Relaxed structures: Pm-3n Mo3Ge(100) on Fm-3m BaS(100)

4 cells of Mo3Ge(100) on 5 of BaS(100), with [001] along [01-3]; the film is strained by +2.4% and +2.4% in the plane and −1.0% along its normal. The learned potential PET-MAD placed the film on the substrate, for up to three pairs of terminations. DFT then relaxed up to 6 Å on each side of the interface, with the rest of the substrate held and the rest of the film rigid, and the same atoms of each slab alone.

The interface (30 Ba, 20 Ge, 60 Mo and 30 S atoms), relaxed in r2SCAN+rVV10:
140
Lattice="4.517 9.034 0 -9.034 4.517 0 0 0 43.2" pbc="T T F"
Ba -2.255 2.259 7.117
S -9.032 4.519 7.123
S -4.515 4.519 7.123
S 0.002 4.519 7.123
Ba -6.772 6.776 7.117
Ba -2.255 6.776 7.117
Ba 2.262 6.776 7.117
S -4.515 9.036 7.123
S 0.002 9.036 7.123
Ba -2.255 11.293 7.117
S -2.257 2.264 10.249
S -6.774 6.781 10.249
S -2.257 6.781 10.249
S 2.26 6.781 10.249
S -2.257 11.298 10.249
Ba -9.03 4.521 10.257
Ba -4.513 4.521 10.257
Ba 0.004 4.521 10.257
Ba -4.513 9.038 10.257
Ba 0.004 9.038 10.257
S 0 0 13.466
Ba -2.259 2.259 13.466
S -4.517 4.517 13.466
S 0 4.517 13.466
Ba -6.775 6.776 13.466
Ba -2.259 6.776 13.466
Ba 2.259 6.776 13.466
S -4.517 9.034 13.466
S 0 9.034 13.466
Ba -2.258 11.293 13.466
Ba 0 0 16.66
S -2.259 2.259 16.66
Ba -4.517 4.517 16.66
Ba 0 4.517 16.66
S -6.775 6.776 16.66
S -2.259 6.776 16.66
S 2.259 6.776 16.66
Ba -4.517 9.034 16.66
Ba 0 9.034 16.66
S -2.258 11.293 16.66
Ba -2.299 2.252 19.788
S -4.523 4.506 19.828
Ba -6.754 6.761 19.802
S -0.036 9.02 19.84
Ba -2.29 11.332 19.825
S 0.013 4.486 19.882
Ba -2.27 6.745 19.859
Ba 2.203 6.777 19.863
S 4.458 9.026 19.881
S -4.542 9.085 19.913
S -6.603 6.813 22.844
S -2.422 2.067 22.857
S -2.162 6.659 22.932
S -2.443 11.494 22.928
Ba 0.005 0.197 23.123
Ba -0.05 4.176 23.13
Ba -4.437 4.467 23.146
Ba -0.306 9.18 23.062
Ba -4.366 8.992 23.164
S 1.429 6.792 23.963
Mo -0.84 6.593 25.166
Mo -5.997 6.96 25.206
Mo -2.576 1.765 25.27
Mo -3.01 11.683 25.356
Ge -3.156 6.658 26.391
Ge 3.832 8.87 26.402
Ge -0.573 11.214 26.371
Ge 1.604 4.384 26.485
Mo 1.593 7.263 26.457
Mo -0.693 2.699 26.649
Mo -2.889 3.902 26.605
Mo -5.246 4.937 26.645
Mo -2.916 9.48 26.647
Mo -5.143 10.614 26.616
Mo -7.543 5.971 26.692
Mo -0.647 8.435 26.671
Mo -0.642 5.561 27.517
Mo -5.232 7.788 27.603
Mo 1.621 10.052 27.686
Mo -2.916 12.275 27.726
Mo -4.613 3.276 28.931
Mo 1.009 3.268 28.941
Mo 2.142 5.53 28.919
Mo -3.479 5.553 28.932
Ge 0.478 7.735 28.942
Mo -2.361 7.805 28.934
Mo 3.266 7.793 28.91
Mo -1.233 10.076 28.942
Mo -0.144 1 28.958
Ge -1.804 3.301 28.955
Ge -6.297 5.549 28.976
Ge -4.077 10.052 28.957
Mo -0.685 5.54 30.071
Mo -5.185 7.804 30.09
Mo 1.58 10.056 30.125
Mo -2.942 12.302 30.154
Mo -0.677 2.716 31.342
Mo -2.932 3.843 31.342
Ge 1.583 4.408 31.342
Mo -5.194 4.975 31.342
Mo -7.449 6.102 31.342
Ge -2.934 6.667 31.342
Mo 1.582 7.233 31.342
Mo -0.674 8.36 31.342
Ge 3.842 8.925 31.342
Mo -2.935 9.492 31.342
Mo -5.191 10.619 31.342
Ge -0.675 11.184 31.342
Mo -0.674 5.538 32.624
Mo -5.191 7.796 32.624
Mo 1.584 10.055 32.624
Mo -2.933 12.313 32.624
Mo -0.109 1.02 33.722
Mo -4.626 3.278 33.722
Ge -1.804 3.28 33.668
Mo 1.02 3.28 33.723
Ge -6.321 5.538 33.668
Mo -3.497 5.539 33.723
Mo 2.149 5.537 33.722
Mo -2.368 7.795 33.722
Ge 0.455 7.797 33.668
Mo 3.279 7.797 33.723
Ge -4.062 10.055 33.668
Mo -1.238 10.056 33.723
Mo -0.674 5.54 35.154
Mo -5.191 7.798 35.154
Mo 1.584 10.057 35.154
Mo -2.933 12.315 35.154
Mo -0.64 2.698 35.897
Mo -2.962 3.86 35.901
Mo -5.157 4.956 35.897
Mo -7.479 6.118 35.901
Mo 1.619 7.215 35.897
Mo -0.704 8.377 35.901
Mo -2.898 9.473 35.897
Mo -5.221 10.635 35.901
Ge 1.584 4.413 36.107
Ge -2.933 6.672 36.107
Ge 3.842 8.93 36.107
Ge -0.675 11.189 36.107

The strained slab of Pm-3n Mo3Ge(100) alone (20 Ge and 60 Mo atoms), relaxed in r2SCAN+rVV10:
80
Lattice="4.517 9.034 0 -9.034 4.517 0 0 0 24" pbc="T T F"
Mo -5.501 7.294 6.643
Mo 1.264 9.522 6.634
Mo -7.294 3.7 6.668
Mo -0.509 5.984 6.66
Ge 1.531 4.403 7.604
Ge -2.999 6.667 7.604
Ge 3.776 8.928 7.603
Ge -0.724 11.176 7.603
Mo -5.263 4.957 7.843
Mo -7.51 6.082 7.843
Mo 1.514 7.219 7.848
Mo -0.734 8.342 7.848
Mo -0.732 2.72 7.876
Mo -2.985 3.847 7.876
Mo -2.992 9.505 7.871
Mo -5.236 10.627 7.871
Mo -0.746 5.51 8.934
Mo -5.245 7.805 8.916
Mo 1.53 10.062 8.914
Mo -3.001 12.292 8.944
Mo -0.183 1.011 10.158
Mo -4.682 3.26 10.158
Ge -1.866 3.27 10.203
Mo 0.955 3.283 10.158
Ge -6.381 5.532 10.21
Mo -3.548 5.534 10.158
Mo 2.092 5.52 10.162
Mo -2.44 7.786 10.161
Ge 0.396 7.793 10.212
Mo 3.23 7.792 10.158
Ge -4.126 10.042 10.202
Mo -1.305 10.06 10.158
Mo -0.745 5.512 11.418
Mo -5.242 7.808 11.411
Mo 1.534 10.069 11.409
Mo -3.004 12.285 11.422
Mo -0.738 2.708 12.602
Mo -2.993 3.835 12.603
Ge 1.523 4.4 12.603
Mo -5.254 4.966 12.602
Mo -7.51 6.093 12.603
Ge -2.994 6.658 12.603
Mo 1.521 7.225 12.602
Mo -0.734 8.352 12.603
Ge 3.781 8.917 12.603
Mo -2.996 9.483 12.602
Mo -5.251 10.61 12.603
Ge -0.736 11.175 12.603
Mo -0.735 5.53 13.885
Mo -5.252 7.788 13.885
Mo 1.523 10.047 13.885
Mo -2.994 12.305 13.885
Ge -1.865 3.271 14.929
Ge -6.381 5.53 14.929
Ge 0.394 7.788 14.929
Ge -4.123 10.047 14.929
Mo -0.17 1.011 14.982
Mo -4.687 3.27 14.982
Mo 0.96 3.272 14.984
Mo -3.557 5.53 14.984
Mo 2.088 5.528 14.982
Mo -2.429 7.787 14.982
Mo 3.218 7.789 14.984
Mo -1.299 10.047 14.984
Mo -0.735 5.531 16.415
Mo -5.252 7.79 16.415
Mo 1.524 10.048 16.415
Mo -2.993 12.307 16.415
Mo -0.7 2.689 17.158
Mo -3.023 3.851 17.161
Mo -5.217 4.948 17.158
Mo -7.54 6.11 17.161
Mo 1.558 7.206 17.158
Mo -0.764 8.368 17.161
Mo -2.959 9.465 17.158
Mo -5.281 10.627 17.161
Ge 1.523 4.405 17.368
Ge -2.994 6.663 17.368
Ge 3.782 8.922 17.368
Ge -0.735 11.18 17.368

The interface (30 Ba, 20 Ge, 60 Mo and 30 S atoms), relaxed in r2SCAN+rVV10:
140
Lattice="4.517 9.034 0 -9.034 4.517 0 0 0 43.2" pbc="T T F"
Ba -2.255 2.259 6.903
S -9.032 4.519 6.909
S -4.515 4.519 6.909
S 0.002 4.519 6.909
Ba -6.772 6.776 6.903
Ba -2.255 6.776 6.903
Ba 2.262 6.776 6.903
S -4.515 9.036 6.909
S 0.002 9.036 6.909
Ba -2.255 11.293 6.903
S -2.257 2.264 10.035
Ba -9.03 4.521 10.043
Ba -4.513 4.521 10.043
Ba 0.004 4.521 10.043
S -6.774 6.781 10.035
S -2.257 6.781 10.035
S 2.26 6.781 10.035
Ba -4.513 9.038 10.043
Ba 0.004 9.038 10.043
S -2.257 11.298 10.035
S 0 0 13.252
Ba -2.259 2.259 13.252
S -4.517 4.517 13.252
S 0 4.517 13.252
Ba -6.775 6.776 13.252
Ba -2.259 6.776 13.252
Ba 2.259 6.776 13.252
S -4.517 9.034 13.252
S 0 9.034 13.252
Ba -2.258 11.293 13.252
Ba 0 0 16.446
S -2.259 2.259 16.446
Ba -4.517 4.517 16.446
Ba 0 4.517 16.446
S -6.775 6.776 16.446
S -2.259 6.776 16.446
S 2.259 6.776 16.446
Ba -4.517 9.034 16.446
Ba 0 9.034 16.446
S -2.258 11.293 16.446
Ba -6.777 6.772 19.541
Ba -2.211 2.186 19.639
S -4.419 4.491 19.621
S -0.1 4.534 19.621
Ba -2.308 6.84 19.644
S 0 9.03 19.592
S -4.515 9.077 19.636
S -4.522 13.499 19.636
Ba 2.242 6.759 19.693
Ba -2.244 11.299 19.692
S -6.779 6.768 22.459
Ba 0.001 9.025 22.741
Ba -0.076 4.413 22.764
Ba -4.454 4.608 22.763
Ba -8.704 4.394 22.93
S 1.967 6.713 22.901
Ba -4.847 9.137 22.931
S -1.969 11.333 22.9
S -1.922 1.796 23.412
S -2.594 7.209 23.398
Ge -6.774 6.765 25.503
Mo 1.749 6.775 25.521
Mo -1.747 11.271 25.522
Ge -4.516 11.283 25.645
Mo -0.639 2.314 25.692
Ge -2.257 4.507 25.663
Mo -3.873 6.7 25.69
Mo 0.572 4.394 25.848
Mo -5.083 4.62 25.848
Mo -2.681 9.04 25.752
Ge 0.001 9.023 25.753
Mo 2.683 9.009 25.751
Mo -3.469 2.298 26.591
Mo -7.929 4.544 26.559
Mo -1.044 6.715 26.591
Mo -5.618 8.986 26.56
Ge -1.105 1.127 27.994
Mo 1.146 2.82 28.012
Ge -5.688 3.301 27.999
Mo -1.128 3.915 28.031
Mo -3.385 5.097 28.031
Ge 1.174 5.712 28
Mo -5.66 6.193 28.012
Mo 3.391 7.337 27.999
Ge -3.409 7.885 27.994
Mo 1.164 8.482 28.035
Mo -1.161 9.565 28.035
Mo -3.388 10.71 27.998
Mo -3.378 2.243 29.097
Mo -7.893 4.508 29.089
Mo -1.136 6.769 29.098
Mo -5.655 9.021 29.089
Mo -0.563 2.245 30.401
Mo -5.08 4.504 30.401
Ge -2.257 4.507 30.4
Mo 0.566 4.51 30.401
Ge -6.774 6.765 30.4
Mo -3.951 6.768 30.401
Mo 1.695 6.762 30.401
Mo -2.822 9.021 30.401
Ge 0.001 9.024 30.4
Mo 2.825 9.027 30.401
Ge -4.516 11.282 30.4
Mo -1.692 11.285 30.401
Mo -3.386 2.247 31.583
Mo -7.903 4.505 31.583
Mo -1.127 6.764 31.583
Mo -5.644 9.023 31.583
Ge -1.124 1.122 32.795
Ge -5.641 3.38 32.795
Ge 1.134 5.639 32.795
Ge -3.383 7.897 32.795
Mo 1.159 2.801 32.865
Mo -1.153 3.957 32.864
Mo -3.358 5.059 32.865
Mo -5.67 6.215 32.864
Mo 3.418 7.318 32.865
Mo 1.105 8.474 32.864
Mo -1.099 9.576 32.865
Mo -3.412 10.732 32.864
Mo -3.384 2.251 34.05
Mo -7.901 4.509 34.05
Mo -1.125 6.768 34.05
Mo -5.642 9.026 34.05
Mo -0.563 2.261 35.163
Mo -5.08 4.52 35.163
Mo 0.562 4.506 35.159
Mo -3.955 6.764 35.159
Mo 1.696 6.778 35.163
Mo -2.821 9.037 35.163
Mo 2.821 9.023 35.159
Mo -1.696 11.282 35.159
Ge -2.26 4.518 35.599
Ge -6.777 6.777 35.599
Ge -0.001 9.035 35.599
Ge -4.518 11.294 35.599
Mo -3.373 2.25 36.316
Mo -7.889 4.508 36.316
Mo -1.114 6.767 36.316
Mo -5.631 9.025 36.316

The strained slab of Pm-3n Mo3Ge(100) alone (20 Ge and 60 Mo atoms), relaxed in r2SCAN+rVV10:
80
Lattice="4.517 9.034 0 -9.034 4.517 0 0 0 24" pbc="T T F"
Ge -2.257 4.506 6.546
Ge -6.774 6.764 6.546
Ge 0.002 9.023 6.546
Ge -4.515 11.281 6.546
Mo -0.547 2.277 6.813
Mo -5.064 4.536 6.813
Mo 0.552 4.477 6.813
Mo -3.965 6.735 6.813
Mo 1.712 6.794 6.813
Mo 2.811 8.994 6.813
Mo -2.805 9.053 6.813
Mo -1.706 11.252 6.813
Mo -3.385 2.247 7.597
Mo -7.902 4.506 7.597
Mo -1.127 6.765 7.596
Mo -5.644 9.023 7.597
Mo 1.143 2.806 9.025
Mo -1.138 3.946 9.025
Mo -3.374 5.065 9.025
Mo -5.655 6.205 9.025
Mo 3.401 7.323 9.025
Mo 1.121 8.464 9.025
Mo -1.116 9.582 9.025
Mo -3.396 10.722 9.025
Ge -1.127 1.118 9.065
Ge -5.644 3.377 9.065
Ge 1.131 5.635 9.065
Ge -3.386 7.894 9.065
Mo -3.385 2.247 10.133
Mo -7.902 4.506 10.133
Mo -1.127 6.764 10.133
Mo -5.644 9.023 10.133
Mo -0.563 2.244 11.428
Mo -5.08 4.503 11.428
Ge -2.257 4.506 11.428
Mo 0.567 4.509 11.428
Ge -6.774 6.764 11.428
Mo -3.95 6.767 11.428
Mo 1.696 6.762 11.428
Mo -2.821 9.02 11.428
Ge 0.002 9.023 11.428
Mo 2.825 9.026 11.428
Ge -4.515 11.281 11.428
Mo -1.692 11.284 11.428
Mo -3.385 2.246 12.61
Mo -7.902 4.505 12.61
Mo -1.127 6.763 12.61
Mo -5.644 9.022 12.61
Ge -1.124 1.121 13.823
Ge -5.641 3.38 13.823
Ge 1.135 5.638 13.823
Ge -3.382 7.897 13.823
Mo 1.16 2.8 13.893
Mo -1.153 3.956 13.891
Mo -3.357 5.059 13.893
Mo -5.67 6.215 13.891
Mo 3.418 7.317 13.893
Mo 1.106 8.473 13.891
Mo -1.099 9.576 13.893
Mo -3.411 10.732 13.891
Mo -3.383 2.25 15.078
Mo -7.9 4.509 15.078
Mo -1.125 6.767 15.078
Mo -5.642 9.026 15.078
Mo -0.562 2.261 16.191
Mo -5.079 4.519 16.191
Mo 0.563 4.505 16.186
Mo -3.954 6.764 16.186
Mo 1.696 6.778 16.191
Mo -2.821 9.036 16.191
Mo 2.821 9.022 16.186
Mo -1.696 11.281 16.186
Ge -2.259 4.518 16.627
Ge -6.776 6.776 16.627
Ge -0.001 9.034 16.627
Ge -4.518 11.293 16.627
Mo -3.372 2.249 17.344
Mo -7.889 4.507 17.344
Mo -1.114 6.766 17.344
Mo -5.631 9.024 17.344
